Relaxed structures: R3m InSe(0001) on Fdd2 TiP2S6(110)

10 cells of InSe(0001) on 1 of TiP2S6(110), with [10-10] along [1-10]; the film is strained by +4.7% and −3.5% in the plane and −0.4% along its normal. The learned potential PET-MAD placed the film on the substrate, for up to three pairs of terminations. DFT then relaxed up to 6 Å on each side of the interface, with the rest of the substrate held and the rest of the film rigid, and the same atoms of each slab alone.

The interface (60 In, 24 P, 72 S, 60 Se and 12 Ti atoms), relaxed in r2SCAN+rVV10:
228
Lattice="6.7234 0 0 0 21.0637 0 0 0 57.6" pbc="T T F"
S 5.022 15.742 6.725
S 4.814 12.388 6.962
S 1.912 14.223 6.975
P 3.812 14.361 7.303
S 1.493 6.889 7.392
S 1.943 10.344 7.39
S 4.95 8.815 7.45
P 1.526 8.688 8.43
Ti 4.107 10.923 8.439
P 6.114 8.797 9.075
P 4.075 14.108 9.526
Ti 1.368 6.149 9.589
S 0.266 4.04 9.954
S 2.817 1.649 10.123
S 5.829 10.478 10.113
S 3.133 12.355 10.065
S 6.043 14.176 10.092
S 3.351 4.986 10.166
S 5.968 7.073 10.189
S 2.458 8.289 10.18
S 0.046 20.786 10.264
S 6.518 17.447 10.414
S 3.131 19.415 10.401
S 3.189 15.631 10.537
P 2.095 3.449 10.625
P 6.372 19.184 11.428
Ti 5.274 15.76 11.698
Ti 1.937 21.037 11.772
P 4.254 19.194 12.066
P 2.033 3.409 12.849
S 0.65 15.524 13.029
S 4.094 17.452 13.064
S 0.743 19.42 13.123
S 3.872 20.79 13.233
S 3.992 3.622 13.286
S 0.572 12.186 13.297
S 1.149 1.654 13.351
S 4.572 10.259 13.415
S 4.451 14.154 13.362
S 0.977 8.888 13.525
S 1.07 4.993 13.619
S 4.35 6.92 13.584
P 6.41 13.94 13.799
P 4.195 8.674 14.589
Ti 3.138 5.261 14.895
Ti 6.5 10.526 14.895
P 2.082 8.674 15.201
P 6.59 13.94 15.991
S 5.207 4.993 16.171
S 1.927 6.92 16.206
S 5.3 8.888 16.265
S 5.128 1.654 16.439
S 1.705 10.259 16.375
S 1.826 14.154 16.428
S 2.284 3.622 16.504
S 5.705 12.186 16.493
S 2.405 20.79 16.557
S 2.183 17.452 16.726
S 5.534 19.42 16.667
S 5.627 15.524 16.761
P 4.244 3.409 16.941
P 2.028 19.206 17.731
Ti 0.972 15.792 18.037
Ti 4.333 21.058 18.037
P 6.638 19.206 18.343
P 4.423 3.409 19.134
S 3.04 15.524 19.313
S 6.484 17.452 19.348
S 3.133 19.42 19.407
S 6.262 20.79 19.517
S 3.538 1.654 19.635
S 6.382 3.622 19.57
S 2.962 12.186 19.581
S 0.118 14.154 19.646
S 0.239 10.259 19.699
S 3.367 8.888 19.809
S 3.46 4.993 19.903
S 0.016 6.92 19.868
P 2.077 13.94 20.083
P 6.577 8.661 20.869
Ti 5.549 5.222 21.223
Ti 2.169 10.497 21.165
P 4.466 8.651 21.507
S 0.945 5.065 22.35
P 2.027 13.986 22.31
S 4.32 6.906 22.516
S 0.972 8.894 22.544
S 4.058 10.245 22.677
S 4.805 3.626 22.836
S 1.316 12.179 22.819
S 0.749 15.515 22.758
S 4.808 17.62 22.753
S 1.589 18.857 22.824
S 4.965 21.019 22.848
S 0.999 1.765 22.913
S 3.835 14.606 23.003
P 0.058 3.549 23.349
Ti 2.699 16.714 23.356
P 4.672 19.343 23.897
Ti 6.698 0.371 24.53
P 2.567 19.23 24.572
P 0.293 3.896 25.537
S 5.845 19.333 25.524
S 2.619 17.402 25.57
S 2.106 20.859 25.644
S 5.94 1.891 25.908
S 2.173 3.74 25.971
S 5.795 5.324 25.992
Se 1.297 1.598 28.811
Se 4.638 3.696 28.817
Se 1.303 5.845 28.785
Se 4.656 7.93 28.77
Se 1.288 10.039 28.775
Se 4.648 12.144 28.774
Se 1.287 14.255 28.766
Se 4.646 16.356 28.766
Se 1.271 18.47 28.79
Se 4.64 20.573 28.787
In 0.247 3.736 30.016
In 3.603 5.829 30.03
In 0.241 7.926 30.029
In 3.603 10.024 30.022
In 0.24 12.139 30.022
In 3.599 14.247 30.025
In 0.232 16.352 30.028
In 3.598 18.464 30.024
In 0.227 20.581 30.045
In 3.602 1.608 30.06
In 3.596 1.61 32.831
In 0.234 3.719 32.808
In 3.597 5.824 32.815
In 0.231 7.93 32.815
In 3.595 10.032 32.814
In 0.235 12.14 32.815
In 3.596 14.248 32.817
In 0.234 16.355 32.819
In 3.596 18.463 32.816
In 0.233 20.569 32.825
Se 1.282 1.611 34.068
Se 4.644 3.717 34.068
Se 1.282 5.823 34.068
Se 4.644 7.93 34.068
Se 1.282 10.036 34.068
Se 4.644 12.143 34.068
Se 1.282 14.249 34.068
Se 4.644 16.355 34.068
Se 1.282 18.462 34.068
Se 4.644 20.568 34.068
Se 5.738 1.613 37.171
Se 2.377 3.72 37.171
Se 5.738 5.826 37.171
Se 2.377 7.932 37.171
Se 5.738 10.039 37.171
Se 2.377 12.145 37.171
Se 5.738 14.252 37.171
Se 2.377 16.358 37.171
Se 5.738 18.464 37.171
Se 2.377 20.571 37.171
In 1.327 1.614 38.423
In 4.689 3.72 38.423
In 1.327 5.827 38.423
In 4.689 7.933 38.423
In 1.327 10.039 38.423
In 4.689 12.146 38.423
In 1.327 14.252 38.423
In 4.689 16.358 38.423
In 1.327 18.465 38.423
In 4.689 20.571 38.423
In 1.348 1.61 41.213
In 4.71 3.716 41.213
In 1.348 5.823 41.213
In 4.71 7.929 41.213
In 1.348 10.035 41.213
In 4.71 12.142 41.213
In 1.348 14.248 41.213
In 4.71 16.355 41.213
In 1.348 18.461 41.213
In 4.71 20.567 41.213
Se 5.764 1.611 42.467
Se 2.403 3.717 42.467
Se 5.764 5.823 42.467
Se 2.403 7.93 42.467
Se 5.764 10.036 42.467
Se 2.403 12.143 42.467
Se 5.764 14.249 42.467
Se 2.403 16.355 42.467
Se 5.764 18.462 42.467
Se 2.403 20.568 42.467
Se 3.497 1.613 45.571
Se 0.136 3.72 45.571
Se 3.497 5.826 45.571
Se 0.136 7.932 45.571
Se 3.497 10.039 45.571
Se 0.136 12.145 45.571
Se 3.497 14.252 45.571
Se 0.136 16.358 45.571
Se 3.497 18.464 45.571
Se 0.136 20.571 45.571
In 5.809 1.614 46.823
In 2.448 3.72 46.823
In 5.809 5.827 46.823
In 2.448 7.933 46.823
In 5.809 10.039 46.823
In 2.448 12.146 46.823
In 5.809 14.252 46.823
In 2.448 16.358 46.823
In 5.809 18.465 46.823
In 2.448 20.571 46.823
In 5.809 1.605 49.619
In 2.447 3.712 49.619
In 5.809 5.818 49.619
In 2.447 7.924 49.619
In 5.809 10.031 49.619
In 2.447 12.137 49.619
In 5.809 14.243 49.619
In 2.447 16.35 49.619
In 5.809 18.456 49.619
In 2.447 20.563 49.619
Se 3.498 1.605 50.874
Se 0.136 3.712 50.874
Se 3.498 5.818 50.874
Se 0.136 7.924 50.874
Se 3.498 10.031 50.874
Se 0.136 12.137 50.874
Se 3.498 14.243 50.874
Se 0.136 16.35 50.874
Se 3.498 18.456 50.874
Se 0.136 20.563 50.874

The strained slab of R3m InSe(0001) alone (60 In and 60 Se atoms), relaxed in r2SCAN+rVV10:
120
Lattice="6.7234 0 0 0 21.0637 0 0 0 35.84" pbc="T T F"
Se 1.288 1.604 6.868
Se 4.648 3.71 6.87
Se 1.287 5.816 6.868
Se 4.649 7.922 6.869
Se 1.286 10.028 6.869
Se 4.648 12.135 6.869
Se 1.287 14.243 6.869
Se 4.649 16.347 6.868
Se 1.288 18.453 6.868
Se 4.65 20.56 6.869
In 3.599 1.603 8.124
In 0.237 3.71 8.123
In 3.599 5.816 8.123
In 0.236 7.922 8.123
In 3.598 10.028 8.123
In 0.237 12.135 8.124
In 3.598 14.242 8.124
In 0.237 16.347 8.123
In 3.598 18.453 8.123
In 0.237 20.559 8.123
In 3.595 1.611 10.917
In 0.233 3.718 10.917
In 3.595 5.824 10.917
In 0.233 7.931 10.918
In 3.594 10.037 10.918
In 0.233 12.143 10.917
In 3.595 14.249 10.918
In 0.233 16.356 10.917
In 3.595 18.462 10.917
In 0.234 20.569 10.917
Se 1.28 1.611 12.165
Se 4.642 3.718 12.165
Se 1.28 5.824 12.165
Se 4.642 7.93 12.165
Se 1.28 10.037 12.165
Se 4.642 12.143 12.165
Se 1.28 14.249 12.165
Se 4.642 16.356 12.165
Se 1.28 18.462 12.165
Se 4.642 20.569 12.165
Se 5.737 1.614 15.268
Se 2.375 3.72 15.268
Se 5.737 5.827 15.268
Se 2.375 7.933 15.268
Se 5.737 10.039 15.268
Se 2.375 12.146 15.268
Se 5.737 14.252 15.268
Se 2.375 16.358 15.268
Se 5.737 18.465 15.268
Se 2.375 20.571 15.268
In 1.325 1.615 16.521
In 4.687 3.721 16.521
In 1.325 5.827 16.521
In 4.687 7.934 16.521
In 1.325 10.04 16.521
In 4.687 12.146 16.521
In 1.325 14.253 16.521
In 4.687 16.359 16.521
In 1.325 18.465 16.521
In 4.687 20.572 16.521
In 1.346 1.611 19.311
In 4.708 3.717 19.311
In 1.346 5.823 19.311
In 4.708 7.93 19.311
In 1.346 10.036 19.311
In 4.708 12.142 19.311
In 1.346 14.249 19.311
In 4.708 16.355 19.311
In 1.346 18.461 19.311
In 4.708 20.568 19.311
Se 5.763 1.611 20.565
Se 2.401 3.718 20.565
Se 5.763 5.824 20.565
Se 2.401 7.93 20.565
Se 5.763 10.037 20.565
Se 2.401 12.143 20.565
Se 5.763 14.249 20.565
Se 2.401 16.356 20.565
Se 5.763 18.462 20.565
Se 2.401 20.569 20.565
Se 3.496 1.614 23.668
Se 0.134 3.72 23.668
Se 3.496 5.827 23.668
Se 0.134 7.933 23.668
Se 3.496 10.039 23.668
Se 0.134 12.146 23.668
Se 3.496 14.252 23.668
Se 0.134 16.358 23.668
Se 3.496 18.465 23.668
Se 0.134 20.571 23.668
In 5.808 1.615 24.921
In 2.446 3.721 24.921
In 5.808 5.827 24.921
In 2.446 7.934 24.921
In 5.808 10.04 24.921
In 2.446 12.146 24.921
In 5.808 14.253 24.921
In 2.446 16.359 24.921
In 5.808 18.465 24.921
In 2.446 20.572 24.921
In 5.807 1.606 27.717
In 2.446 3.712 27.717
In 5.807 5.819 27.717
In 2.446 7.925 27.717
In 5.807 10.031 27.717
In 2.446 12.138 27.717
In 5.807 14.244 27.717
In 2.446 16.351 27.717
In 5.807 18.457 27.717
In 2.446 20.563 27.717
Se 3.496 1.606 28.972
Se 0.135 3.712 28.972
Se 3.496 5.819 28.972
Se 0.135 7.925 28.972
Se 3.496 10.031 28.972
Se 0.135 12.138 28.972
Se 3.496 14.244 28.972
Se 0.135 16.351 28.972
Se 3.496 18.457 28.972
Se 0.135 20.563 28.972
